Relaxed structures: CaPb2SnTe4

Biaxial strain was applied to CaPb2SnTe4 in the (001) plane. Positive strain is tensile. The atoms and the rest of the lattice relaxed, so that the only stress is the imposed one.

CaPb2SnTe4 (P4/mmm), relaxed in TPSS (VASP):
{"group": "P4/mmm", "cell": {"a": 4.574, "c": 13.022}, "sites": [["Ca", "1a", 0, 0, 0], ["Pb", "2h", 0.5, 0.5, 0.2505], ["Sn", "1b", 0, 0, 0.5], ["Te", "1c", 0.5, 0.5, 0], ["Te", "1d", 0.5, 0.5, 0.5], ["Te", "2g", 0, 0, 0.2502]]}

CaPb2SnTe4 (P4/mmm), relaxed in LDA (CP2K):
{"group": "P4/mmm", "cell": {"a": 4.453, "c": 12.692}, "sites": [["Ca", "1a", 0, 0, 0], ["Pb", "2h", 0.5, 0.5, 0.2501], ["Sn", "1b", 0, 0, 0.5], ["Te", "1c", 0.5, 0.5, 0], ["Te", "1d", 0.5, 0.5, 0.5], ["Te", "2g", 0, 0, 0.2501]]}

CaPb2SnTe4 (P4/mmm), -2.4% biaxial strain in the (001) plane, relaxed in r2SCAN (our DFT code):
{"group": "P4/mmm", "cell": {"a": 4.456, "c": 13.046}, "sites": [["Ca", "1a", 0, 0, 0], ["Pb", "2h", 0.5, 0.5, 0.251], ["Sn", "1b", 0, 0, 0.5], ["Te", "1c", 0.5, 0.5, 0], ["Te", "1d", 0.5, 0.5, 0.5], ["Te", "2g", 0, 0, 0.2509]]}

CaPb2SnTe4 (P4/mmm), -2.4% biaxial strain in the (001) plane, relaxed in PBEsol (our DFT code):
{"group": "P4/mmm", "cell": {"a": 4.395, "c": 12.866}, "sites": [["Ca", "1a", 0, 0, 0], ["Pb", "2h", 0.5, 0.5, 0.2506], ["Sn", "1b", 0, 0, 0.5], ["Te", "1c", 0.5, 0.5, 0], ["Te", "1d", 0.5, 0.5, 0.5], ["Te", "2g", 0, 0, 0.2513]]}

CaPb2SnTe4 (P4/mmm), -2.4% biaxial strain in the (001) plane, relaxed in TPSS (VASP):
{"group": "P4/mmm", "cell": {"a": 4.464, "c": 13.059}, "sites": [["Ca", "1a", 0, 0, 0], ["Pb", "2h", 0.5, 0.5, 0.2508], ["Sn", "1b", 0, 0, 0.5], ["Te", "1c", 0.5, 0.5, 0], ["Te", "1d", 0.5, 0.5, 0.5], ["Te", "2g", 0, 0, 0.2508]]}

CaPb2SnTe4 (P4/mmm), -2.4% biaxial strain in the (001) plane, relaxed in LDA (CP2K):
{"group": "P4/mmm", "cell": {"a": 4.346, "c": 12.723}, "sites": [["Ca", "1a", 0, 0, 0], ["Pb", "2h", 0.5, 0.5, 0.2505], ["Sn", "1b", 0, 0, 0.5], ["Te", "1c", 0.5, 0.5, 0], ["Te", "1d", 0.5, 0.5, 0.5], ["Te", "2g", 0, 0, 0.2507]]}

CaPb2SnTe4 (P4/mmm), -1.2% biaxial strain in the (001) plane, relaxed in r2SCAN (our DFT code):
{"group": "P4/mmm", "cell": {"a": 4.511, "c": 13.023}, "sites": [["Ca", "1a", 0, 0, 0], ["Pb", "2h", 0.5, 0.5, 0.2508], ["Sn", "1b", 0, 0, 0.5], ["Te", "1c", 0.5, 0.5, 0], ["Te", "1d", 0.5, 0.5, 0.5], ["Te", "2g", 0, 0, 0.2506]]}

CaPb2SnTe4 (P4/mmm), -1.2% biaxial strain in the (001) plane, relaxed in PBEsol (our DFT code):
{"group": "P4/mmm", "cell": {"a": 4.449, "c": 12.849}, "sites": [["Ca", "1a", 0, 0, 0], ["Pb", "2h", 0.5, 0.5, 0.2504], ["Sn", "1b", 0, 0, 0.5], ["Te", "1c", 0.5, 0.5, 0], ["Te", "1d", 0.5, 0.5, 0.5], ["Te", "2g", 0, 0, 0.2509]]}

CaPb2SnTe4 (P4/mmm), -1.2% biaxial strain in the (001) plane, relaxed in TPSS (VASP):
{"group": "P4/mmm", "cell": {"a": 4.519, "c": 13.042}, "sites": [["Ca", "1a", 0, 0, 0], ["Pb", "2h", 0.5, 0.5, 0.2506], ["Sn", "1b", 0, 0, 0.5], ["Te", "1c", 0.5, 0.5, 0], ["Te", "1d", 0.5, 0.5, 0.5], ["Te", "2g", 0, 0, 0.2505]]}

CaPb2SnTe4 (P4/mmm), -1.2% biaxial strain in the (001) plane, relaxed in LDA (CP2K):
{"group": "P4/mmm", "cell": {"a": 4.4, "c": 12.708}, "sites": [["Ca", "1a", 0, 0, 0], ["Pb", "2h", 0.5, 0.5, 0.2503], ["Sn", "1b", 0, 0, 0.5], ["Te", "1c", 0.5, 0.5, 0], ["Te", "1d", 0.5, 0.5, 0.5], ["Te", "2g", 0, 0, 0.2504]]}

CaPb2SnTe4 (P4/mmm), +1.2% biaxial strain in the (001) plane, relaxed in r2SCAN (our DFT code):
{"group": "P4/mmm", "cell": {"a": 4.62, "c": 12.978}, "sites": [["Ca", "1a", 0, 0, 0], ["Pb", "2h", 0.5, 0.5, 0.2503], ["Sn", "1b", 0, 0, 0.5], ["Te", "1c", 0.5, 0.5, 0], ["Te", "1d", 0.5, 0.5, 0.5], ["Te", "2g", 0, 0, 0.25]]}

CaPb2SnTe4 (P4/mmm), +1.2% biaxial strain in the (001) plane, relaxed in PBEsol (our DFT code):
{"group": "P4/mmm", "cell": {"a": 4.557, "c": 12.815}, "sites": [["Ca", "1a", 0, 0, 0], ["Pb", "2h", 0.5, 0.5, 0.2501], ["Sn", "1b", 0, 0, 0.5], ["Te", "1c", 0.5, 0.5, 0], ["Te", "1d", 0.5, 0.5, 0.5], ["Te", "2g", 0, 0, 0.2503]]}

CaPb2SnTe4 (P4/mmm), +1.2% biaxial strain in the (001) plane, relaxed in TPSS (VASP):
{"group": "P4/mmm", "cell": {"a": 4.629, "c": 13.002}, "sites": [["Ca", "1a", 0, 0, 0], ["Pb", "2h", 0.5, 0.5, 0.2503], ["Sn", "1b", 0, 0, 0.5], ["Te", "1c", 0.5, 0.5, 0], ["Te", "1d", 0.5, 0.5, 0.5], ["Te", "2g", 0, 0, 0.2499]]}

CaPb2SnTe4 (P4/mmm), +1.2% biaxial strain in the (001) plane, relaxed in LDA (CP2K):
{"group": "P4/mmm", "cell": {"a": 4.506, "c": 12.676}, "sites": [["Ca", "1a", 0, 0, 0], ["Pb", "2h", 0.5, 0.5, 0.2499], ["Sn", "1b", 0, 0, 0.5], ["Te", "1c", 0.5, 0.5, 0], ["Te", "1d", 0.5, 0.5, 0.5], ["Te", "2g", 0, 0, 0.2498]]}

CaPb2SnTe4 (P4/mmm), +2.4% biaxial strain in the (001) plane, relaxed in r2SCAN (our DFT code):
{"group": "P4/mmm", "cell": {"a": 4.675, "c": 12.955}, "sites": [["Ca", "1a", 0, 0, 0], ["Pb", "2h", 0.5, 0.5, 0.2501], ["Sn", "1b", 0, 0, 0.5], ["Te", "1c", 0.5, 0.5, 0], ["Te", "1d", 0.5, 0.5, 0.5], ["Te", "2g", 0, 0, 0.2497]]}

CaPb2SnTe4 (P4/mmm), +2.4% biaxial strain in the (001) plane, relaxed in PBEsol (our DFT code):
{"group": "P4/mmm", "cell": {"a": 4.611, "c": 12.796}, "sites": [["Ca", "1a", 0, 0, 0], ["Pb", "2h", 0.5, 0.5, 0.2499], ["Sn", "1b", 0, 0, 0.5], ["Te", "1c", 0.5, 0.5, 0], ["Te", "1d", 0.5, 0.5, 0.5], ["Te", "2g", 0, 0, 0.25]]}

CaPb2SnTe4 (P4/mmm), +2.4% biaxial strain in the (001) plane, relaxed in TPSS (VASP):
{"group": "P4/mmm", "cell": {"a": 4.683, "c": 12.982}, "sites": [["Ca", "1a", 0, 0, 0], ["Pb", "2h", 0.5, 0.5, 0.25], ["Sn", "1b", 0, 0, 0.5], ["Te", "1c", 0.5, 0.5, 0], ["Te", "1d", 0.5, 0.5, 0.5], ["Te", "2g", 0, 0, 0.2497]]}

CaPb2SnTe4 (P4/mmm), +2.4% biaxial strain in the (001) plane, relaxed in LDA (CP2K):
{"group": "P4/mmm", "cell": {"a": 4.56, "c": 12.66}, "sites": [["Ca", "1a", 0, 0, 0], ["Pb", "2h", 0.5, 0.5, 0.2497], ["Sn", "1b", 0, 0, 0.5], ["Te", "1c", 0.5, 0.5, 0], ["Te", "1d", 0.5, 0.5, 0.5], ["Te", "2g", 0, 0, 0.2495]]}

CaPb2SnTe4 (P4/mmm), +2.4% biaxial strain in the (001) plane, other dimensions held, relaxed in r2SCAN (our DFT code):
{"group": "P4/mmm", "cell": {"a": 4.675, "c": 13.001}, "sites": [["Ca", "1a", 0, 0, 0], ["Pb", "2h", 0.5, 0.5, 0.2502], ["Sn", "1b", 0, 0, 0.5], ["Te", "1c", 0.5, 0.5, 0], ["Te", "1d", 0.5, 0.5, 0.5], ["Te", "2g", 0, 0, 0.2498]]}

CaPb2SnTe4 (P4/mmm), +2.4% biaxial strain in the (001) plane, other dimensions held, relaxed in PBEsol (our DFT code):
{"group": "P4/mmm", "cell": {"a": 4.611, "c": 12.832}, "sites": [["Ca", "1a", 0, 0, 0], ["Pb", "2h", 0.5, 0.5, 0.25], ["Sn", "1b", 0, 0, 0.5], ["Te", "1c", 0.5, 0.5, 0], ["Te", "1d", 0.5, 0.5, 0.5], ["Te", "2g", 0, 0, 0.2501]]}

CaPb2SnTe4 (P4/mmm), +2.4% biaxial strain in the (001) plane, other dimensions held, relaxed in TPSS (VASP):
{"group": "P4/mmm", "cell": {"a": 4.683, "c": 13.022}, "sites": [["Ca", "1a", 0, 0, 0], ["Pb", "2h", 0.5, 0.5, 0.2501], ["Sn", "1b", 0, 0, 0.5], ["Te", "1c", 0.5, 0.5, 0], ["Te", "1d", 0.5, 0.5, 0.5], ["Te", "2g", 0, 0, 0.2498]]}

CaPb2SnTe4 (P4/mmm), +2.4% biaxial strain in the (001) plane, other dimensions held, relaxed in LDA (CP2K):
{"group": "P4/mmm", "cell": {"a": 4.56, "c": 12.693}, "sites": [["Ca", "1a", 0, 0, 0], ["Pb", "2h", 0.5, 0.5, 0.2498], ["Sn", "1b", 0, 0, 0.5], ["Te", "1c", 0.5, 0.5, 0], ["Te", "1d", 0.5, 0.5, 0.5], ["Te", "2g", 0, 0, 0.2496]]}
